Relaxed surfaces of CuInZn3S5 (C2221)

Miller indices refer to the conventional cell with roughly a = 27.3 Å, b = 5.4 Å, c = 5.4 Å. A slab's termination, or an adsorbate's site, needn't be the most stable one. Unless it was free, the lattice is the bulk crystal's, which may come from another functional.

A (011) slab (12 Cu, 12 In, 60 S and 36 Zn atoms), relaxed in r2SCAN:
120
Lattice="7.694 0 0 0 27.3138 0 0 0 24.1781" pbc="T T F"
S 0.02 16.543 7.007
S 0 5.469 7.143
S 3.835 5.464 7.149
S 3.862 16.614 7.131
S 3.633 27.177 7.052
S 3.973 10.849 7.165
S 7.576 10.821 7.166
S 3.888 21.819 7.23
S 0.026 21.86 7.247
S 0.042 27.283 7.169
In 5.591 0.985 7.75
Zn 1.918 6.519 7.712
Zn 5.764 6.488 7.704
Zn 1.854 17.574 7.721
Zn 5.875 17.568 7.713
Cu 1.916 1.021 7.793
In 1.92 11.934 7.759
Cu 5.778 11.97 7.793
Zn 1.968 22.859 7.799
Zn 5.792 22.886 7.813
Cu 7.686 15.38 8.963
Cu 3.892 26.116 9.047
S 1.913 2.838 9.094
Zn 0.002 4.191 9.069
Zn 3.823 4.204 9.09
Zn 7.66 9.548 9.093
Zn 3.888 9.558 9.087
S 5.94 13.798 9.056
In 3.882 15.161 9.128
S 1.929 8.245 9.203
S 5.77 8.197 9.214
Zn 0.024 20.578 9.178
Zn 3.879 20.559 9.165
In 0.088 25.925 9.227
S 5.753 2.879 9.292
S 1.775 13.859 9.256
S 1.945 19.241 9.283
S 5.803 19.233 9.279
S 2.13 24.563 9.311
S 5.678 24.606 9.312
S 3.958 0.055 11.028
S 0.111 10.899 11.045
S 3.753 10.917 11.033
Cu 1.925 12.343 11.003
S 0.022 16.555 10.983
Cu 5.792 1.469 11.126
S 0.007 5.528 11.051
S 3.835 5.533 11.062
Zn 1.921 6.891 11.129
Zn 5.769 6.854 11.141
In 5.787 12.339 11.08
In 1.922 1.473 11.172
S 3.87 16.533 11.22
Zn 1.95 17.885 11.202
Zn 5.792 17.882 11.2
S 0.028 21.896 11.153
S 3.887 21.872 11.157
Zn 1.965 23.213 11.236
Zn 5.796 23.24 11.235
S 7.6 0.033 11.275
Zn 3.856 9.583 12.943
Zn 7.688 9.556 12.942
S 2.052 13.69 12.903
S 5.782 2.876 12.959
Zn 0.008 4.228 12.976
Zn 3.861 4.225 12.978
S 1.931 8.24 13.025
S 5.766 8.215 13.021
In 0.036 15.13 13.006
Zn 0.037 20.548 13.049
Zn 3.883 20.511 13.037
S 5.695 13.712 13.15
Cu 3.861 15.125 13.052
S 1.951 19.185 13.127
S 5.818 19.19 13.116
S 1.848 24.555 13.133
S 5.9 24.574 13.145
In 3.866 25.996 13.098
S 1.936 2.898 13.196
Cu 0.034 26 13.175
S 0.184 0.202 14.922
S 0.014 5.584 14.895
S 3.849 5.576 14.899
S 3.974 10.949 14.867
S 7.522 10.906 14.867
S 3.9 16.536 14.886
Zn 1.934 6.921 15
Zn 5.774 6.902 15.013
In 1.871 12.268 14.951
S 0.03 21.902 14.975
S 3.882 21.854 14.964
S 3.712 0.142 15.122
In 5.77 1.504 15.05
Cu 5.76 12.459 15.131
S 0.045 16.495 15.084
Zn 1.956 17.848 15.109
Zn 5.83 17.861 15.088
Zn 1.992 23.205 15.085
Zn 5.764 23.215 15.091
Cu 1.966 1.723 15.215
Zn 3.861 9.229 16.365
Zn 7.684 9.202 16.379
In 4.061 14.641 16.428
Cu 0.042 14.678 16.385
In 0.038 25.591 16.419
Cu 3.875 25.627 16.385
Zn 0.104 3.917 16.457
Zn 3.777 3.911 16.465
Zn 3.889 20.145 16.475
Zn 0.04 20.175 16.466
S 1.932 8.203 16.931
S 5.764 8.162 16.948
S 5.791 2.958 17.048
S 1.917 13.626 17.009
S 1.958 19.126 17.035
S 5.818 19.121 17.029
S 2.076 24.478 17.012
S 5.68 24.506 17.013
S 6.02 13.52 17.126
S 1.938 2.886 17.171

A (510) slab (6 Cu, 6 In, 30 S and 18 Zn atoms), relaxed in r2SCAN:
60
Lattice="5.445 0 0 0 19.2665 0 0 0 24.2171" pbc="T T F"
S 1.274 18.233 6.972
S 1.543 14.472 7.061
S 1.259 3.098 7.237
S 1.346 6.85 7.243
S 1.381 10.635 7.217
In 2.315 0.934 7.748
Zn 2.479 12.539 7.75
Cu 2.388 16.456 7.69
Zn 2.405 4.967 7.831
Zn 2.437 8.75 7.811
In 0.12 14.592 9.04
Cu 0.243 18.459 8.994
Zn 0.101 10.666 9.141
S 4.17 16.648 9.057
Zn 5.439 3.032 9.205
Zn 0.064 6.86 9.17
S 4.21 1.049 9.309
S 4.133 4.951 9.3
S 4.166 8.755 9.296
S 4.159 12.535 9.282
S 1.409 3.02 11.115
S 1.418 6.839 11.124
S 1.505 10.69 11.062
Cu 2.785 12.621 11.141
In 2.809 16.494 11.13
S 1.36 18.536 11.055
Zn 2.795 1.106 11.211
Zn 2.765 4.937 11.222
Zn 2.797 8.752 11.219
S 1.403 14.466 11.204
Zn 0.042 3.016 12.996
Zn 0.073 6.846 13.006
S 4.126 12.753 13.013
Zn 0.074 18.467 12.999
S 4.14 1.113 13.094
S 4.132 4.932 13.102
In 0.087 10.725 13.087
Cu 0.063 14.598 13.076
S 4.082 8.683 13.162
S 4.228 16.529 13.155
S 1.41 3.002 14.918
S 1.487 6.903 14.908
S 1.437 14.685 14.935
S 1.444 18.464 14.921
Zn 2.787 1.093 15.048
Zn 2.717 4.92 15.012
Zn 2.824 16.553 15.076
Cu 2.966 8.76 15.223
S 1.448 10.571 15.16
In 2.843 12.627 15.177
Zn 5.127 2.985 16.387
Zn 5.159 18.469 16.406
In 5.037 7.019 16.469
Cu 5.111 10.763 16.528
Zn 5.201 14.68 16.467
S 4.068 1.103 16.974
S 3.981 4.855 16.98
S 4.104 16.584 17
S 3.997 8.986 17.245
S 4.266 12.747 17.156

A (401) slab (6 Cu, 6 In, 30 S and 18 Zn atoms), relaxed in r2SCAN with the first 22 atoms held:
60
Lattice="5.436 0 0 -2.718 17.4672 0 0 0 26.9859" pbc="T T F"
S 1.432 7.169 11.301
Cu 2.718 9.075 11.427
S 1.515 11.033 11.607
Cu 2.718 12.991 11.786
S 1.432 14.896 11.912
Zn 2.718 16.834 12.204
S 4.075 1.256 12.435
Zn 0 3.145 12.673
S 4.079 5.037 12.903
Zn 0 6.928 13.139
S 4.004 8.773 13.313
In 0 10.777 13.552
S -1.515 12.73 13.735
In 0 14.684 13.919
S -1.432 16.687 14.158
Zn 2.718 1.066 14.331
S 1.361 2.956 14.568
Zn 2.718 4.848 14.798
S 1.357 6.737 15.035
Zn 2.718 8.626 15.267
S 1.432 10.564 15.559
Cu 2.718 12.469 15.684
S 1.282 7.678 6.997
S 1.466 11.486 7.579
Cu 2.682 6.345 7.838
Cu 2.321 9.426 7.947
S 1.323 15.302 8.077
Zn 2.413 13.345 8.422
S 3.99 1.594 8.521
Zn 2.377 17.109 8.856
S 4.088 5.364 9.107
In 0.162 7.431 9.153
Zn -0.3 3.327 9.278
S 3.953 9.27 9.496
In 0.063 11.21 9.561
S -1.343 13.244 9.952
Zn 0.049 15.102 9.999
S -1.324 17.007 10.329
Zn 2.742 1.435 10.481
S 1.393 3.345 10.781
Zn 2.722 5.297 11.025
S 1.476 14.438 15.892
Cu 2.855 16.281 16.147
S 4.186 0.77 16.156
Zn -0.034 2.749 16.468
S 4.091 4.646 16.675
Zn 0.032 6.552 16.991
S 4.108 8.422 17.138
Zn 0.039 10.335 17.477
S -1.356 12.179 17.516
In 2.329 0.567 17.715
In 0.079 14.181 18.013
Zn 2.36 4.532 18.13
S -1.601 16.058 18.206
S 1.206 2.594 18.459
Zn 2.375 8.268 18.607
S 1.282 6.306 18.927
Zn 2.382 12.042 19.066
S 1.315 10.066 19.382
S 1.558 13.934 19.866

A (501) slab (12 Cu, 12 In, 60 S and 36 Zn atoms), relaxed in r2SCAN:
120
Lattice="5.436 0 0 0 38.5648 0 0 0 24.2274" pbc="T T F"
S 1.269 4.961 7.021
S 1.569 24.121 7.031
S 1.161 0.866 7.096
S 1.573 20.159 7.093
S 1.319 8.66 7.25
S 1.317 16.24 7.223
S 1.431 27.957 7.16
S 1.38 31.749 7.22
S 1.282 35.501 7.219
S 1.289 12.436 7.275
In 2.783 37.513 7.296
Cu 2.382 22.123 7.636
Cu 2.291 18.165 7.684
Zn 2.51 26.05 7.723
In 2.267 2.925 7.766
Zn 2.41 6.781 7.775
Zn 2.379 10.572 7.844
Zn 2.357 14.36 7.806
Zn 2.467 29.85 7.771
Zn 2.433 33.638 7.804
Cu 0.182 4.756 9.048
In 0.085 20.058 9.016
In 0.132 23.973 9.007
Cu 0.152 0.882 9.149
Zn 0.03 16.257 9.106
Zn 0.126 27.939 9.061
Zn 0.098 31.774 9.145
S 4.27 2.819 9.193
S 4.204 6.64 9.178
Zn 0.027 8.652 9.168
Zn 0.018 12.47 9.206
S 3.993 18.103 9.176
S 4.014 22.068 9.186
Zn 0.089 35.632 9.216
S 4.103 10.537 9.328
S 4.085 14.353 9.303
S 4.196 26.066 9.253
S 4.203 29.858 9.252
S 4.173 33.691 9.273
S 4.232 37.561 9.355
S 1.565 27.912 10.974
S 1.389 0.797 11.112
S 1.285 4.731 11.113
S 1.34 16.288 11.112
S 1.431 20.153 11.144
Cu 2.766 22.022 11.124
S 1.592 24.033 11.062
Cu 2.827 25.969 11.118
S 1.439 31.77 11.114
S 1.449 35.579 11.142
In 2.787 6.746 11.243
S 1.304 8.711 11.183
S 1.353 12.479 11.176
Zn 2.723 14.397 11.219
Zn 2.716 18.18 11.151
Zn 2.826 29.877 11.161
Zn 2.809 33.667 11.197
Zn 2.805 37.487 11.206
In 2.85 2.815 11.279
Zn 2.732 10.604 11.254
In 0.132 27.873 12.949
Zn 0.005 16.291 13.009
Zn 0.014 20.085 12.974
S 4.022 21.977 13.044
In 0.069 23.943 12.984
Zn 0.087 31.767 13.021
Zn 0.091 35.586 13.03
Zn 0.108 0.811 13.067
Cu 0.109 4.719 13.11
Cu 0.048 8.666 13.104
S 4.149 10.535 13.083
Zn 5.434 12.508 13.076
S 4.058 14.401 13.116
S 4.071 18.209 13.052
S 4.003 25.958 13.115
S 4.107 29.891 13.116
S 4.167 33.674 13.085
S 4.157 37.483 13.114
S 4.31 6.655 13.166
S 4.283 2.776 13.254
S 1.367 16.336 14.924
S 1.385 20.151 14.899
S 1.514 31.692 14.873
S 1.485 0.83 14.976
S 1.478 4.623 14.974
S 1.296 8.621 15.042
Zn 2.736 18.218 15.022
S 1.486 24.049 15.05
S 1.552 27.869 15.034
Zn 2.807 33.621 15.012
S 1.455 35.562 14.955
S 1.275 12.586 15.051
Zn 2.748 14.431 15.122
Zn 2.745 22.036 15.059
Cu 2.87 29.806 15.078
Zn 2.816 37.48 15.082
Zn 2.844 2.75 15.166
In 2.85 6.716 15.22
In 2.803 10.63 15.211
Cu 2.9 25.932 15.179
Zn 5.075 16.329 16.421
Zn 5.097 20.116 16.383
Zn 5.151 35.615 16.423
Zn 5.185 0.838 16.457
Zn 5.228 4.639 16.505
Cu 5.009 12.523 16.544
Zn 5.128 23.908 16.452
In 4.985 27.764 16.462
Cu 5.1 8.565 16.591
In 0.065 31.74 16.932
S 4.035 14.449 17.004
S 4.007 18.253 16.952
S 4.037 22.028 16.977
S 4 33.752 17.008
S 4.098 37.504 17.007
S 4.149 2.731 17.067
S 4.291 10.53 17.135
S 3.879 29.823 17.131
S 4.287 6.568 17.196
S 3.987 25.728 17.206
